Relaxed structures from a DFT study of a free-standing (101) film of 8 cation layers cut from polar orthorhombic (Pca21) ZrO2; polar axis c, 1×2 cell, with 1 × (O²⁻ added on the positive face and O²⁻ taken off on the negative face) per 74 Å² cell

They can include metastable forms, forms that only their symmetry keeps from distorting, and reference structures, such as a clean host or a free molecule. Many lattices were held, and may come from another functional. Learned potentials proposed many of the starting structures, and made any amorphous part.

A film (64 O and 32 Zr atoms), relaxed in r2SCAN+rVV10:
96
Lattice="5.0622 0 0 0 14.6506 0 0 0 28.6" pbc="T T F"
O 1.602 13.554 7.005
O 4.213 8.677 7.639
O 5.038 2.27 7.779
O 2.662 5.256 7.843
O 1.814 9.857 7.817
O 2.464 2.234 7.94
Zr 1.14 11.888 8.012
Zr 1.268 0.591 8.134
Zr 0.876 8.029 8.121
Zr 1.186 3.996 8.294
O 4.265 11.536 8.27
O 0.216 6.005 8.48
Zr 3.522 9.725 9.29
O 0.568 13.549 9.295
O 2.89 0.177 9.54
Zr 3.76 2.18 9.526
Zr 3.573 5.717 9.606
O 2.503 7.569 9.58
O 2.2 11.461 9.735
O 2.45 3.846 9.886
O 0.243 8.767 9.9
O 0.55 1.364 9.995
Zr 3.83 12.942 10.03
O 4.951 3.958 10.069
O 4.62 11.305 10.872
O 4.668 6.591 11.42
Zr 1.334 7.662 11.4
O 2.743 9.419 11.377
Zr 1.405 0.25 11.467
O 2.84 1.959 11.531
O 2.306 5.651 11.523
Zr 1.388 3.644 11.706
Zr 1.371 11.05 11.719
O 2.367 12.986 11.673
O 4.645 14.033 11.73
O 0.422 2.025 12.53
O 0.45 9.327 12.523
Zr 3.708 5.765 13.149
O 0.355 4.655 13.286
O 2.347 7.521 13.253
O 2.288 0.168 13.408
O 2.738 3.725 13.384
Zr 3.711 9.175 13.403
O 0.412 12.037 13.449
Zr 3.72 13.063 13.361
Zr 3.713 1.801 13.528
O 2.748 11.052 13.453
O 4.701 7.391 14.16
O 4.651 0.106 14.364
Zr 1.355 3.848 15.079
O 2.726 5.626 15.07
Zr 1.349 11.148 15.124
O 4.667 2.822 15.23
Zr 1.366 7.258 15.219
O 2.322 9.148 15.213
O 4.69 10.045 15.169
O 2.723 12.915 15.216
O 2.315 1.856 15.305
Zr 1.345 14.581 15.377
O 0.372 5.524 16.014
O 0.354 12.818 16.126
Zr 3.703 9.289 16.843
O 0.317 0.853 17.038
Zr 3.691 1.988 16.95
O 2.328 3.795 16.983
O 2.77 7.287 17.031
O 0.38 8.136 16.975
O 2.358 10.997 16.984
Zr 3.722 5.366 17.09
O 2.724 14.575 17.144
Zr 3.685 12.64 17.188
O 4.699 3.649 17.933
O 4.736 10.842 17.854
Zr 1.328 7.382 18.593
Zr 1.312 0.039 18.745
O 2.635 1.875 18.798
O 4.728 6.24 18.786
O 2.778 9.15 18.855
O 2.265 12.66 18.938
O 4.685 13.492 18.919
O 2.32 5.49 18.963
Zr 1.308 3.553 19.148
Zr 1.293 10.832 19.163
O 0.257 1.715 19.698
O 0.503 8.833 19.786
Zr 3.78 5.446 20.485
O 2.263 14.644 20.52
Zr 3.779 9.313 20.606
O 4.953 11.238 20.592
Zr 3.661 12.907 20.61
Zr 3.621 1.513 20.68
O 0.417 4.537 20.694
O 2.929 3.485 20.816
O 2.529 10.884 20.92
O 3.425 7.367 21.16
O 4.423 14.434 21.595

A film (64 O and 32 Zr atoms), relaxed in r2SCAN+rVV10:
96
Lattice="5.0622 0 0 0 14.6506 0 0 0 28.6" pbc="T T F"
O 1.664 5.725 6.997
O 4.392 8.001 7.612
O 1.989 9.413 7.756
O 2.046 2.173 7.85
O 4.398 10.847 7.921
Zr 1.139 7.494 7.954
Zr 1.163 4.18 8.066
O 2.103 13.049 8.116
Zr 1.287 0.317 8.302
O 4.306 3.771 8.305
Zr 1.186 11.212 8.31
O 4.635 14.044 8.296
Zr 3.7 9.268 9.117
O 0.51 5.956 9.259
O 2.696 7.338 9.599
Zr 3.577 2.314 9.666
Zr 3.651 12.967 9.729
O 2.204 3.991 9.812
O 2.629 11.065 9.82
O 2.603 0.279 9.851
O 0.333 1.431 9.872
O 0.478 8.777 9.854
Zr 3.773 5.573 10.021
O 0.192 11.707 10.193
O 4.561 3.905 10.944
Zr 1.385 7.618 11.356
O 2.851 9.215 11.449
O 4.657 13.978 11.486
Zr 1.311 0.339 11.59
O 2.732 2.097 11.579
Zr 1.484 10.949 11.635
O 2.371 12.952 11.561
O 2.33 5.615 11.685
O 4.631 6.656 11.664
Zr 1.326 3.737 11.824
O 0.445 9.346 12.459
O 0.413 1.997 12.614
Zr 3.741 13.055 13.229
Zr 3.696 5.724 13.333
O 2.28 7.46 13.337
O 0.401 11.986 13.298
O 2.348 0.173 13.382
Zr 3.72 9.094 13.408
O 2.794 11.029 13.363
O 2.719 3.713 13.547
O 0.395 4.705 13.504
Zr 3.703 1.836 13.586
O 4.725 0.046 14.228
O 4.649 7.412 14.316
Zr 1.363 11.142 15.039
O 2.735 12.909 15.128
Zr 1.353 3.828 15.212
O 2.737 5.605 15.212
O 2.317 9.157 15.205
O 4.699 10.067 15.168
O 4.679 2.759 15.288
Zr 1.365 7.254 15.285
O 2.332 1.804 15.367
Zr 1.353 14.543 15.363
O 0.385 5.529 16.139
O 0.356 12.781 16.06
Zr 3.704 9.299 16.833
O 2.357 11.008 16.932
O 0.298 0.769 17.028
Zr 3.701 1.946 17.013
O 0.39 8.168 17.035
O 2.342 3.754 17.079
O 2.777 7.304 17.082
Zr 3.693 12.618 17.149
O 2.718 14.523 17.148
Zr 3.721 5.36 17.18
O 4.724 10.844 17.866
O 4.718 3.617 17.968
Zr 1.331 7.389 18.638
O 2.624 1.819 18.832
Zr 1.31 14.64 18.754
O 4.728 6.24 18.857
O 2.772 9.175 18.866
O 2.268 12.629 18.929
O 4.686 13.447 18.913
O 2.316 5.479 19.016
Zr 1.315 3.52 19.206
Zr 1.279 10.825 19.164
O 0.239 1.671 19.698
O 0.506 8.829 19.832
Zr 3.773 5.436 20.537
O 2.251 14.595 20.537
Zr 3.768 9.315 20.622
O 4.953 11.217 20.608
Zr 3.652 12.869 20.607
Zr 3.616 1.463 20.705
O 0.402 4.505 20.74
O 2.921 3.448 20.837
O 2.526 10.895 20.937
O 3.404 7.367 21.181
O 4.42 14.4 21.603

A film (64 O and 32 Zr atoms), relaxed in r2SCAN+rVV10:
96
Lattice="5.0622 0 0 0 14.6506 0 0 0 28.6" pbc="T T F"
O 1.663 5.99 6.983
O 1.947 13.28 7.088
O 4.368 8.377 7.673
O 2.196 2.219 7.836
O 1.957 9.663 7.766
Zr 1.219 4.372 7.982
Zr 1.092 7.74 8.005
Zr 1.258 11.6 8.011
Zr 1.498 0.303 8.148
O 4.433 3.761 8.093
O 4.384 11.298 8.319
O 0.449 6.063 9.173
O 0.545 13.44 9.195
Zr 3.659 9.491 9.271
O 2.875 0.18 9.548
Zr 3.66 2.396 9.492
O 0.35 1.358 9.638
O 2.677 7.469 9.609
O 2.274 4.121 9.708
O 2.255 11.317 9.737
O 0.407 8.795 9.931
Zr 3.763 5.699 10.037
Zr 3.843 12.835 10.003
O 4.625 3.936 10.773
O 4.622 11.372 11.022
Zr 1.339 0.304 11.397
O 2.704 2.061 11.382
Zr 1.377 7.668 11.392
O 2.814 9.322 11.419
O 2.32 12.994 11.601
O 4.622 14.06 11.648
Zr 1.346 3.719 11.731
O 2.325 5.634 11.682
O 4.629 6.681 11.669
Zr 1.415 10.995 11.735
O 0.386 1.958 12.448
O 0.488 9.307 12.572
O 2.294 0.194 13.309
Zr 3.703 5.711 13.334
O 2.315 7.484 13.331
Zr 3.727 13.046 13.289
O 0.381 4.652 13.418
Zr 3.725 9.118 13.437
O 2.768 11.027 13.43
Zr 3.71 1.79 13.497
O 2.718 3.667 13.46
O 0.443 12.063 13.461
O 4.653 0.076 14.317
O 4.654 7.393 14.319
Zr 1.362 11.142 15.117
O 4.675 2.74 15.218
Zr 1.35 3.797 15.154
O 2.719 5.582 15.171
O 2.324 9.143 15.24
O 4.695 10.053 15.189
O 2.74 12.919 15.163
O 2.32 1.799 15.32
Zr 1.367 7.248 15.283
Zr 1.34 14.554 15.343
O 0.368 5.494 16.079
O 0.379 12.804 16.139
Zr 3.714 9.28 16.858
O 0.32 0.801 17.03
Zr 3.695 1.933 16.961
O 2.342 3.74 17.033
O 0.395 8.136 17.037
O 2.379 11 16.974
O 2.779 7.272 17.078
O 2.729 14.536 17.14
Zr 3.727 5.333 17.157
Zr 3.701 12.628 17.179
O 4.721 3.598 17.938
O 4.747 10.828 17.872
Zr 1.342 7.362 18.644
Zr 1.32 14.646 18.744
O 2.645 1.822 18.813
O 4.741 6.209 18.836
O 2.782 9.15 18.874
O 2.272 12.63 18.944
O 4.687 13.462 18.93
O 2.328 5.452 19
Zr 1.316 3.502 19.178
Zr 1.294 10.815 19.179
O 0.262 1.669 19.706
O 0.514 8.81 19.833
Zr 3.781 5.408 20.524
O 2.262 14.6 20.53
Zr 3.779 9.295 20.628
O 4.96 11.212 20.612
Zr 3.66 12.871 20.622
Zr 3.627 1.463 20.695
O 0.413 4.487 20.722
O 2.929 3.438 20.834
O 2.537 10.873 20.945
O 3.408 7.342 21.168
O 4.421 14.399 21.617
